Relaxed structures from a DFT study of the etch step *TiF2 + *O + HF(g) + H2O(g) → *TiF2-F + *O-H + H2O(g) (HF splitting its H-F bond over TiF2 and O, with H2O as the proton's relay) on fluorinated anatase TiO2(101), with 5.2 terminal F and 5.2 bridging F per nm²

They can include metastable forms and reference structures, such as a clean host or a free molecule. Learned potentials proposed many of the starting structures, and made any amorphous part.

A slab (F25HO84Ti48), relaxed in r2SCAN+rVV10 with the first 42 atoms held:
158
Lattice="11.3252 0 0 0 10.2475 0 0 0 30" pbc="T T F"
F 3.767 3.546 6.002
F 7.538 3.544 6.002
F 11.314 3.545 6
F 1.879 8.669 6.002
F 5.65 8.667 6.001
F 9.429 8.669 6.001
F 3.764 1.224 7.089
F 7.542 1.224 7.09
F 11.317 1.224 7.089
F 1.877 6.347 7.089
F 5.652 6.347 7.089
F 9.429 6.348 7.089
Ti 3.766 3.128 7.697
Ti 7.542 3.128 7.697
Ti 11.317 3.127 7.695
Ti 1.878 8.25 7.697
Ti 5.652 8.25 7.697
Ti 9.428 8.251 7.696
O 1.878 3.411 7.979
O 5.653 3.412 7.982
O 9.428 3.411 7.98
O 3.765 8.535 7.982
O 7.541 8.535 7.98
O 11.316 8.536 7.98
O 3.765 4.921 8.495
O 7.541 4.921 8.493
O 11.316 4.92 8.493
O 1.878 10.044 8.495
O 5.653 10.044 8.493
O 9.428 10.045 8.494
Ti 3.766 0.142 8.724
Ti 7.541 0.141 8.724
Ti 11.317 0.142 8.724
Ti 1.879 5.265 8.725
Ti 5.654 5.265 8.725
Ti 9.43 5.266 8.725
O 3.767 1.957 9.402
O 7.542 1.957 9.403
O 11.316 1.958 9.403
O 1.879 7.081 9.402
O 5.655 7.081 9.403
O 9.43 7.081 9.403
O 1.874 4.924 10.565
O 5.652 4.929 10.57
O 9.427 4.924 10.565
O 3.771 10.044 10.565
O 7.537 10.044 10.568
O 11.316 10.048 10.566
Ti 3.768 1.669 11.265
Ti 7.538 1.67 11.266
Ti 11.314 1.675 11.264
Ti 1.88 6.799 11.266
Ti 5.656 6.814 11.283
Ti 9.429 6.796 11.265
O 1.879 2.021 11.463
O 5.652 2.018 11.469
O 9.426 2.018 11.464
O 3.769 7.145 11.464
O 7.543 7.143 11.47
O 11.318 7.138 11.473
O 3.771 3.508 12.02
O 7.534 3.51 12.012
O 11.313 3.508 12.027
O 1.879 8.632 12.027
O 5.657 8.631 12.038
O 9.43 8.632 12.024
Ti 9.424 3.85 12.219
Ti 1.879 3.851 12.214
Ti 5.652 3.882 12.176
Ti 3.762 8.98 12.227
Ti 7.55 8.984 12.228
Ti 11.317 8.978 12.222
O 3.754 0.578 12.9
O 7.552 0.584 12.909
O 11.315 0.587 12.905
O 1.906 5.712 12.903
O 5.654 5.707 12.928
O 9.42 5.705 12.904
O 5.66 3.549 14.077
O 9.395 3.539 14.087
O 1.879 3.551 14.079
O 3.764 8.668 14.104
O 7.552 8.672 14.106
O 11.313 8.674 14.092
Ti 3.766 0.27 14.777
Ti 7.537 0.26 14.789
Ti 11.313 0.273 14.774
Ti 1.879 5.414 14.771
Ti 5.658 5.409 14.836
Ti 9.435 5.409 14.775
O 5.658 0.632 14.917
O 11.323 5.796 14.921
O 1.876 0.624 14.964
O 9.424 0.643 14.963
O 3.771 5.737 15.028
O 7.55 5.744 15.008
O 3.765 2.123 15.477
O 5.658 7.233 15.536
O 7.523 2.101 15.608
O 11.318 2.098 15.577
Ti 5.68 2.503 15.606
O 1.892 7.243 15.565
O 9.427 7.238 15.57
Ti 1.885 2.456 15.726
Ti 9.444 2.46 15.749
Ti 3.769 7.59 15.779
Ti 7.552 7.581 15.779
Ti 11.322 7.584 15.762
O 1.78 4.33 16.39
O 9.545 4.335 16.392
O 7.52 9.473 16.445
O 11.317 9.468 16.42
O 5.696 4.254 16.462
O 3.796 9.488 16.453
H 4.373 1.9 17.564
O 5.339 2.033 17.57
O 2.025 2.195 17.594
O 9.371 2.212 17.613
O 0.002 7.322 17.613
O 3.826 7.324 17.628
O 7.493 7.323 17.626
Ti 1.889 4.054 18.23
Ti 9.439 4.068 18.242
O 7.597 4.59 18.245
O 3.744 4.509 18.281
Ti 3.8 9.176 18.31
Ti 7.509 9.183 18.297
Ti 11.322 9.174 18.261
Ti 5.672 4.024 18.416
O 0 4.415 18.475
O 1.883 9.5 18.516
O 9.443 9.5 18.507
O 5.654 9.539 18.606
O 0.001 0.793 18.965
O 1.88 5.89 19.046
O 7.558 0.657 19.116
O 9.462 5.906 19.088
O 3.759 0.676 19.158
O 5.656 5.748 19.162
Ti 1.887 1.042 19.345
Ti 9.444 1.051 19.311
Ti 3.739 6.161 19.313
Ti 7.6 6.182 19.315
Ti 0.01 6.179 19.353
Ti 5.684 1.158 19.511
F 6.809 2.811 19.492
F 4.655 2.877 19.807
F 1.836 2.97 19.868
F 9.471 2.992 19.874
F 3.763 8.044 19.932
F 0.006 8.084 19.914
F 7.557 8.06 19.932
F 1.779 0.655 21.04
F 9.515 0.687 21.016
F 7.585 5.643 20.984
F 0.035 5.743 21.042
F 3.707 5.663 20.99
F 5.695 0.725 21.187

A slab (F25HO84Ti48), relaxed in r2SCAN+rVV10 with the first 42 atoms held:
158
Lattice="11.3252 0 0 0 10.2475 0 0 0 30" pbc="T T F"
F 3.767 3.546 6.002
F 7.538 3.544 6.002
F 11.314 3.545 6
F 1.879 8.669 6.002
F 5.65 8.667 6.001
F 9.429 8.669 6.001
F 3.764 1.224 7.089
F 7.542 1.224 7.09
F 11.317 1.224 7.089
F 1.877 6.347 7.089
F 5.652 6.347 7.089
F 9.429 6.348 7.089
Ti 3.766 3.128 7.697
Ti 7.542 3.128 7.697
Ti 11.317 3.127 7.695
Ti 1.878 8.25 7.697
Ti 5.652 8.25 7.697
Ti 9.428 8.251 7.696
O 1.878 3.411 7.979
O 5.653 3.412 7.982
O 9.428 3.411 7.98
O 3.765 8.535 7.982
O 7.541 8.535 7.98
O 11.316 8.536 7.98
O 3.765 4.921 8.495
O 7.541 4.921 8.493
O 11.316 4.92 8.493
O 1.878 10.044 8.495
O 5.653 10.044 8.493
O 9.428 10.045 8.494
Ti 3.766 0.142 8.724
Ti 7.541 0.141 8.724
Ti 11.317 0.142 8.724
Ti 1.879 5.265 8.725
Ti 5.654 5.265 8.725
Ti 9.43 5.266 8.725
O 3.767 1.957 9.402
O 7.542 1.957 9.403
O 11.316 1.958 9.403
O 1.879 7.081 9.402
O 5.655 7.081 9.403
O 9.43 7.081 9.403
O 1.879 4.925 10.566
O 5.657 4.927 10.567
O 9.432 4.924 10.57
O 3.767 10.049 10.567
O 7.538 10.045 10.566
O 11.313 10.048 10.567
Ti 3.771 1.677 11.264
Ti 7.541 1.679 11.265
Ti 11.319 1.68 11.264
Ti 1.879 6.798 11.266
Ti 5.651 6.796 11.266
Ti 9.426 6.798 11.266
O 1.88 2.018 11.468
O 5.657 2.019 11.47
O 9.43 2.02 11.469
O 3.763 7.145 11.468
O 7.54 7.144 11.463
O 11.313 7.141 11.47
O 3.768 3.511 12.02
O 7.546 3.508 12.027
O 11.317 3.51 12.021
O 1.875 8.633 12.024
O 5.653 8.632 12.032
O 9.426 8.631 12.022
Ti 1.883 3.852 12.222
Ti 5.655 3.86 12.229
Ti 9.43 3.855 12.22
Ti 3.764 8.982 12.223
Ti 7.539 8.979 12.212
Ti 11.314 8.979 12.213
O 3.77 0.591 12.904
O 7.553 0.58 12.902
O 11.319 0.589 12.906
O 1.874 5.71 12.906
O 5.65 5.718 12.907
O 9.411 5.71 12.914
O 1.882 3.548 14.091
O 5.659 3.566 14.085
O 9.451 3.551 14.101
O 3.754 8.685 14.096
O 7.545 8.671 14.1
O 11.306 8.674 14.089
Ti 3.782 0.294 14.775
Ti 7.542 0.283 14.771
Ti 11.324 0.292 14.773
Ti 1.876 5.406 14.775
Ti 5.642 5.394 14.784
Ti 9.42 5.401 14.782
O 1.884 0.64 14.971
O 5.663 0.625 14.962
O 9.437 0.621 14.985
O 3.757 5.76 14.976
O 7.533 5.757 14.991
O 11.304 5.762 14.965
O 3.777 2.121 15.544
O 7.557 2.127 15.471
O 1.872 7.24 15.547
O 5.649 7.251 15.526
O 11.312 2.109 15.577
O 9.416 7.239 15.556
Ti 9.422 2.45 15.743
Ti 3.76 7.59 15.747
Ti 7.524 7.589 15.73
Ti 11.305 7.583 15.721
Ti 1.892 2.453 15.751
Ti 5.673 2.454 15.769
O 1.832 4.341 16.414
O 5.625 4.347 16.431
O 9.406 4.326 16.441
O 0.018 9.466 16.415
O 3.794 9.485 16.436
O 7.534 9.482 16.448
O 1.927 2.192 17.611
O 5.788 2.183 17.57
O 9.315 2.155 17.627
O 3.798 7.331 17.599
O 7.5 7.322 17.632
O 11.298 7.325 17.603
Ti 1.867 4.044 18.25
Ti 0.034 9.145 18.236
Ti 5.623 3.914 18.258
Ti 9.386 4.05 18.28
Ti 7.511 9.092 18.262
Ti 3.841 9.17 18.265
O 3.738 4.402 18.423
O 11.288 4.354 18.504
O 1.908 9.529 18.479
O 9.433 9.581 18.455
O 7.49 4.31 18.578
O 5.696 9.505 18.551
O 0.052 0.801 18.978
O 1.845 5.881 19.006
O 9.387 5.857 19.006
O 3.806 0.752 19.146
O 5.635 5.869 19.072
Ti 1.988 1.053 19.334
Ti 9.629 1.069 19.26
Ti 3.759 6.147 19.306
Ti 11.294 6.149 19.302
Ti 7.476 6.116 19.376
O 7.52 0.553 19.583
F 5.256 2.863 19.864
F 9.467 2.949 19.909
F 1.907 2.96 19.903
F 3.678 8.031 19.88
F 7.616 8.016 19.94
F 11.297 8.077 19.884
Ti 5.575 0.871 20.029
H 7.813 0.403 20.508
F 1.827 0.633 21.024
F 9.6 0.629 20.994
F 3.709 5.683 20.989
F 11.273 5.755 21.001
F 7.527 5.697 21.065
F 5.052 9.82 21.081
F 6.34 1.543 21.493

A slab (F25HO84Ti48), relaxed in r2SCAN+rVV10 with the first 42 atoms held:
158
Lattice="11.3252 0 0 0 10.2475 0 0 0 30" pbc="T T F"
F 3.767 3.546 6.002
F 7.538 3.544 6.002
F 11.314 3.545 6
F 1.879 8.669 6.002
F 5.65 8.667 6.001
F 9.429 8.669 6.001
F 3.764 1.224 7.089
F 7.542 1.224 7.09
F 11.317 1.224 7.089
F 1.877 6.347 7.089
F 5.652 6.347 7.089
F 9.429 6.348 7.089
Ti 3.766 3.128 7.697
Ti 7.542 3.128 7.697
Ti 11.317 3.127 7.695
Ti 1.878 8.25 7.698
Ti 5.652 8.25 7.696
Ti 9.428 8.251 7.696
O 1.878 3.411 7.979
O 5.653 3.412 7.982
O 9.428 3.411 7.98
O 3.765 8.535 7.982
O 7.541 8.535 7.98
O 11.316 8.536 7.98
O 3.765 4.921 8.495
O 7.541 4.922 8.494
O 11.316 4.92 8.494
O 1.878 10.044 8.495
O 5.653 10.044 8.493
O 9.428 10.045 8.494
Ti 3.766 0.142 8.724
Ti 7.541 0.141 8.724
Ti 11.317 0.142 8.724
Ti 1.879 5.265 8.725
Ti 5.654 5.265 8.725
Ti 9.43 5.266 8.725
O 3.767 1.957 9.402
O 7.542 1.957 9.403
O 11.316 1.958 9.403
O 1.879 7.081 9.402
O 5.655 7.081 9.403
O 9.43 7.081 9.403
O 1.875 4.924 10.567
O 5.648 4.926 10.569
O 9.426 4.926 10.565
O 3.77 10.049 10.568
O 7.543 10.049 10.57
O 11.318 10.05 10.568
Ti 3.762 1.676 11.262
Ti 7.537 1.678 11.261
Ti 11.314 1.677 11.264
Ti 1.881 6.801 11.265
Ti 5.659 6.796 11.26
Ti 9.431 6.804 11.264
O 1.876 2.02 11.467
O 5.649 2.017 11.469
O 9.426 2.018 11.467
O 3.772 7.142 11.47
O 7.544 7.147 11.472
O 11.32 7.145 11.469
O 3.763 3.508 12.027
O 7.536 3.51 12.016
O 11.313 3.509 12.026
O 1.883 8.633 12.022
O 5.659 8.632 12.032
O 9.431 8.634 12.029
Ti 5.65 3.843 12.238
Ti 1.876 3.855 12.222
Ti 9.424 3.852 12.217
Ti 3.772 8.974 12.223
Ti 7.544 8.982 12.233
Ti 11.321 8.979 12.223
O 3.756 0.59 12.908
O 7.527 0.6 12.909
O 11.312 0.594 12.909
O 1.89 5.713 12.904
O 5.673 5.709 12.908
O 9.438 5.712 12.899
O 5.649 3.548 14.106
O 1.871 3.558 14.098
O 9.4 3.552 14.086
O 0.004 8.686 14.092
O 3.77 8.682 14.096
O 7.554 8.701 14.109
Ti 3.762 0.287 14.766
Ti 7.519 0.314 14.772
Ti 11.307 0.293 14.774
Ti 1.886 5.414 14.771
Ti 5.673 5.398 14.76
Ti 9.44 5.423 14.766
O 1.876 0.624 15
O 9.412 0.645 14.981
O 5.638 0.658 14.975
O 0.007 5.765 14.964
O 3.783 5.753 14.964
O 7.554 5.759 14.99
O 3.755 2.126 15.539
O 11.313 2.124 15.534
O 5.669 7.238 15.546
O 1.889 7.251 15.52
O 9.441 7.254 15.518
O 7.521 2.128 15.596
Ti 9.419 2.47 15.739
Ti 0.007 7.585 15.746
Ti 3.791 7.557 15.747
Ti 1.873 2.463 15.752
Ti 5.623 2.454 15.828
Ti 7.55 7.586 15.763
O 5.669 4.346 16.43
O 1.915 4.356 16.439
O 9.507 4.356 16.398
O 3.821 9.457 16.436
O 7.442 9.507 16.443
O 11.28 9.475 16.423
O 1.89 2.196 17.612
O 9.439 2.225 17.608
O 0.013 7.322 17.606
O 3.734 7.267 17.592
O 7.61 7.35 17.599
O 5.54 2.225 17.695
Ti 9.477 4.074 18.233
Ti 3.645 9.114 18.229
Ti 1.914 4.036 18.266
Ti 5.734 4.096 18.257
O 7.614 4.52 18.334
Ti 11.276 9.169 18.254
Ti 7.57 9.251 18.253
O 0.024 4.394 18.497
O 1.827 9.469 18.487
O 9.407 9.525 18.501
O 3.815 4.332 18.578
O 5.613 9.221 18.73
O 3.73 0.656 18.943
O 7.501 0.763 19.004
O 11.301 0.753 19.031
O 1.916 5.867 19.049
O 5.684 5.921 19.026
O 9.489 5.908 19.066
Ti 1.81 1.049 19.332
Ti 9.314 1.093 19.316
Ti 0.039 6.176 19.347
Ti 7.614 6.217 19.29
Ti 3.801 6.128 19.357
Ti 5.364 1.342 19.656
H 5.634 8.94 19.662
F 1.778 2.929 19.908
F 9.368 2.998 19.885
F 6.268 3.074 19.861
F 3.673 8.033 19.92
F 7.597 8.099 19.912
F 11.288 8.077 19.908
F 4.262 2.228 20.717
F 5.822 0.233 20.956
F 1.891 0.565 21.004
F 9.391 0.682 21.012
F 0.059 5.746 21.038
F 7.559 5.729 20.97
F 3.826 5.722 21.052

A slab (F25HO84Ti48), relaxed in r2SCAN+rVV10 with the first 42 atoms held:
158
Lattice="11.3252 0 0 0 10.2475 0 0 0 30" pbc="T T F"
F 3.767 3.546 6.002
F 7.538 3.544 6.002
F 11.314 3.545 6
F 1.879 8.669 6.002
F 5.65 8.667 6.001
F 9.429 8.669 6.001
F 3.764 1.224 7.089
F 7.542 1.224 7.09
F 11.317 1.224 7.089
F 1.877 6.347 7.089
F 5.652 6.347 7.089
F 9.429 6.348 7.089
Ti 3.766 3.128 7.697
Ti 7.542 3.128 7.697
Ti 11.317 3.127 7.695
Ti 1.878 8.25 7.697
Ti 5.652 8.25 7.697
Ti 9.428 8.251 7.696
O 1.878 3.411 7.979
O 5.653 3.412 7.982
O 9.428 3.411 7.98
O 3.765 8.535 7.982
O 7.541 8.535 7.98
O 11.316 8.536 7.98
O 3.765 4.921 8.495
O 7.541 4.921 8.493
O 11.316 4.92 8.493
O 1.878 10.044 8.495
O 5.653 10.044 8.493
O 9.428 10.045 8.494
Ti 3.766 0.142 8.724
Ti 7.541 0.141 8.724
Ti 11.317 0.142 8.724
Ti 1.879 5.265 8.725
Ti 5.654 5.265 8.725
Ti 9.43 5.266 8.725
O 3.767 1.957 9.402
O 7.542 1.957 9.403
O 11.316 1.958 9.403
O 1.879 7.081 9.402
O 5.655 7.081 9.403
O 9.43 7.081 9.403
O 1.878 4.924 10.567
O 5.653 4.927 10.574
O 9.428 4.924 10.564
O 3.77 10.046 10.566
O 7.537 10.048 10.566
O 11.316 10.049 10.566
Ti 3.775 1.684 11.265
Ti 7.533 1.679 11.264
Ti 11.315 1.684 11.263
Ti 1.879 6.797 11.266
Ti 5.655 6.788 11.274
Ti 9.424 6.799 11.264
O 1.881 2.024 11.465
O 5.653 2.021 11.472
O 9.426 2.023 11.464
O 3.768 7.145 11.463
O 7.54 7.143 11.466
O 11.318 7.14 11.471
O 3.77 3.509 12.03
O 7.536 3.511 12.029
O 11.316 3.512 12.023
O 1.881 8.631 12.023
O 5.653 8.63 12.033
O 9.429 8.632 12.022
Ti 1.881 3.852 12.218
Ti 5.655 3.874 12.245
Ti 9.423 3.853 12.217
Ti 3.769 8.979 12.206
Ti 7.539 8.981 12.221
Ti 11.316 8.979 12.209
O 3.763 0.584 12.899
O 7.539 0.588 12.901
O 11.315 0.594 12.9
O 1.901 5.71 12.906
O 5.651 5.71 12.93
O 9.413 5.712 12.9
O 1.878 3.548 14.092
O 5.655 3.557 14.113
O 9.424 3.552 14.086
O 3.765 8.675 14.1
O 7.543 8.68 14.096
O 11.32 8.683 14.086
Ti 3.774 0.306 14.764
Ti 7.529 0.304 14.772
Ti 11.312 0.302 14.764
Ti 1.874 5.412 14.774
Ti 5.657 5.369 14.835
Ti 9.427 5.417 14.77
O 11.319 5.801 14.916
O 1.876 0.647 14.965
O 5.651 0.634 14.966
O 9.428 0.656 14.958
O 3.765 5.754 15.01
O 7.541 5.753 14.997
O 3.766 2.133 15.511
O 7.534 2.129 15.539
O 5.651 7.244 15.542
O 11.321 2.108 15.598
O 1.887 7.243 15.569
O 9.423 7.244 15.559
Ti 1.886 2.463 15.743
Ti 9.425 2.47 15.744
Ti 3.776 7.598 15.715
Ti 7.537 7.596 15.743
Ti 11.317 7.596 15.722
Ti 5.651 2.473 15.796
O 1.788 4.335 16.401
O 9.524 4.352 16.39
O 3.757 9.502 16.429
O 7.536 9.489 16.422
O 11.301 9.48 16.402
O 5.657 4.303 16.481
O 5.604 2.122 17.622
O 2.028 2.202 17.636
O 9.34 2.232 17.611
O 11.321 7.347 17.602
O 3.821 7.366 17.637
O 7.486 7.351 17.614
Ti 1.898 4.105 18.246
Ti 9.42 4.098 18.235
Ti 3.781 9.14 18.238
Ti 11.293 9.164 18.226
O 3.75 4.55 18.293
O 7.568 4.567 18.27
Ti 7.488 9.192 18.255
Ti 5.656 3.97 18.404
O 1.877 9.604 18.441
O 11.319 4.436 18.465
O 9.424 9.522 18.485
O 5.613 9.649 18.483
O 11.277 0.827 18.947
O 1.877 5.915 19.046
O 9.444 5.931 19.044
O 7.557 0.686 19.113
O 5.652 5.782 19.191
Ti 1.722 1.119 19.286
Ti 9.384 1.09 19.31
Ti 3.767 6.176 19.343
Ti 7.551 6.197 19.304
Ti 11.316 6.19 19.334
Ti 5.735 1.234 19.444
O 3.731 0.543 19.551
F 4.581 2.839 19.733
F 6.78 2.89 19.73
F 1.801 3.027 19.883
F 9.48 3.011 19.872
F 0.034 8.112 19.894
F 3.76 8.065 19.939
F 7.463 8.098 19.903
H 3.7 0.261 20.482
F 1.658 0.727 21.012
F 9.512 0.707 21.009
F 3.679 5.663 21.013
F 7.635 5.719 20.987
F 11.321 5.769 21.028
F 5.746 0.735 21.133
